Relaxed surfaces of SiCu2ZnSeS3 (P1)

Miller indices refer to the conventional cell with roughly a = 5.4 Å, b = 5.4 Å, c = 6.5 Å, alpha = 65.4°, beta = 65.4°, gamma = 90.0°. A slab's termination, or an adsorbate's site, needn't be the most stable one. Unless it was free, the lattice is the bulk crystal's, which may come from another functional.

A (011) slab (6 Cu, 9 S, 3 Se, 3 Si and 3 Zn atoms), relaxed in r2SCAN with the first 8 atoms held:
24
Lattice="5.3407 0 0 2.661 5.8714 0 0 0 27.7814" pbc="T T F"
Cu 2.798 3.671 11.834
S 6.669 5.339 12.509
Cu 5.336 1.214 13.111
S 4.157 3.105 13.599
Si 5.384 4.785 14.153
S 1.478 0.586 14.725
Zn 2.804 2.395 15.359
Se 6.686 4.238 15.948
S 6.315 3.04 7.535
Cu 2.623 1.756 7.948
Cu 2.408 4.372 8.633
S 4.222 0.623 8.804
Si 5.388 2.39 9.352
S 4.12 4.043 9.974
Zn 5.454 5.865 10.626
Se 1.315 1.838 11.164
Cu 0.142 0.223 16.62
S 4.031 1.884 17.255
Cu 5.394 3.583 17.947
S 4.233 5.515 18.288
Si 2.767 1.351 18.979
S 1.492 2.954 19.557
Zn 2.463 5.001 19.631
Se 3.946 0.792 20.772

A (011) slab (12 Cu, 18 S, 6 Se, 6 Si and 6 Zn atoms), relaxed in r2SCAN with the first 18 atoms held:
48
Lattice="6.4462 0 0 2.0369 9.7288 0 0 0 28.4309" pbc="T T F"
Cu 2.294 3.832 11.834
Cu 6.535 8.696 11.834
S 5.411 0.994 12.509
S 3.206 5.859 12.509
Cu 1.104 0.506 13.111
Cu 5.345 5.37 13.111
S 2.34 2.36 13.599
S 6.581 7.224 13.599
Si 4.377 1.936 14.153
Si 2.172 6.8 14.153
S 5.386 3.76 14.725
S 3.181 8.624 14.725
Zn 1.134 3.299 15.359
Zn 5.376 8.163 15.359
Se 4.416 0.524 15.948
Se 2.211 5.389 15.948
Cu 4.488 4.79 16.597
Cu 2.283 9.655 16.597
S 3.257 0.344 7.642
S 7.42 5.027 7.653
Cu 4.793 8.039 8.002
S 6.61 1.355 8.745
Cu 2.822 4.508 8.72
Cu 7.151 9.391 8.743
S 4.415 6.111 8.842
Si 6.525 5.747 9.332
Si 2.168 0.98 9.353
S 3.211 2.774 10.03
S 7.448 7.62 10.034
Zn 5.453 2.316 10.472
Zn 3.219 7.205 10.527
Se 6.46 4.391 11.217
Se 4.261 9.288 11.196
S 1.218 1.91 17.281
S 5.384 6.836 17.349
Cu 3.357 1.411 17.917
Cu 7.516 6.287 17.903
S 4.649 3.273 18.303
S 2.328 8.161 18.344
Si 4.387 7.877 18.948
Si 6.673 2.777 18.962
S 1.334 4.598 19.466
Zn 7.578 9.594 19.621
S 5.314 9.651 19.639
Zn 3.622 4.664 19.698
Cu 6.269 5.792 20.343
Se 6.573 1.596 20.839
Se 4.252 6.607 20.914

A (101) slab (6 Cu, 9 S, 3 Se, 3 Si and 3 Zn atoms), relaxed in r2SCAN with the first 8 atoms held:
24
Lattice="5.3315 0 0 -2.6527 5.8751 0 0 0 27.8053" pbc="T T F"
S 1.344 3.994 11.839
Zn 2.731 2.212 12.416
S 1.485 0.327 12.989
Si 0.089 4.534 13.514
S -1.124 2.852 14.112
Cu 0.207 1.106 14.71
Se 1.455 5.108 15.252
Cu 2.865 3.247 15.967
S 3.883 0.482 7.091
S 1.465 2.694 8.108
Zn 2.403 4.759 8.137
Si 2.725 1.082 8.7
S -1.112 5.252 9.431
Cu 0.245 3.464 9.839
Se 4.071 1.67 10.506
Cu -2.533 5.678 11.172
S 1.378 1.595 16.641
Zn 0.103 5.668 17.138
S -1.126 3.76 17.746
Si 0.157 2.112 18.334
S 4.314 0.35 18.872
Cu 2.549 4.121 19.134
Cu 2.802 1.502 19.843
Se 1.039 2.785 20.352

A (100) slab (6 Cu, 9 S, 3 Se, 3 Si and 3 Zn atoms), relaxed in r2SCAN with the first 8 atoms held:
24
Lattice="5.3315 0 0 -2.6202 5.8981 0 0 0 27.6185" pbc="T T F"
Cu 2.774 3.644 11.82
S -1.226 5.416 12.429
Cu 0.116 1.368 12.812
S 1.285 3.187 13.537
Si 0.031 4.859 14.086
Se 4.017 0.704 14.645
Zn 2.672 2.605 15.318
S -1.182 4.353 15.798
S -0.895 2.99 7.415
Cu 2.741 1.794 7.87
Cu 3.106 4.456 8.425
S 1.189 0.653 8.792
Si -0.041 2.387 9.289
Se 1.343 4.128 9.896
Zn 2.65 0.16 10.624
S 4.12 1.915 11.032
Cu 0.147 0.219 16.597
S 1.445 2.011 17.162
Cu 0.039 3.756 17.687
S 1.266 5.63 18.158
Si 2.686 1.429 18.878
Zn -2.287 5.186 19.488
Se -1.247 3.067 19.585
S 1.54 0.867 20.508

A (010) slab (6 Cu, 9 S, 3 Se, 3 Si and 3 Zn atoms), relaxed in r2SCAN with the first 8 atoms held:
24
Lattice="5.3407 0 0 2.6286 5.8978 0 0 0 27.7829" pbc="T T F"
S 1.445 0.51 11.812
Zn 2.721 4.568 12.276
S 3.956 2.709 12.974
Si 2.672 1.054 13.496
Se 6.602 5.18 14.112
Cu 5.285 3.252 14.739
S 1.427 1.577 15.184
Cu 2.747 5.732 15.971
S 1.496 2.975 7.06
Zn 5.767 1.275 8.034
S 3.953 5.101 8.159
Si 2.622 3.539 8.705
Se 3.893 1.725 9.424
Cu 5.221 5.653 9.942
S 6.744 4.03 10.472
Cu 5.437 2.279 11.184
S 4.103 3.967 16.582
Zn 2.713 2.152 16.999
S 3.954 0.26 17.66
Si 5.301 4.526 18.275
Se 6.525 2.663 18.896
Cu 0.269 0.435 19.059
Cu 2.821 3.864 19.847
S 4.454 5.178 20.14
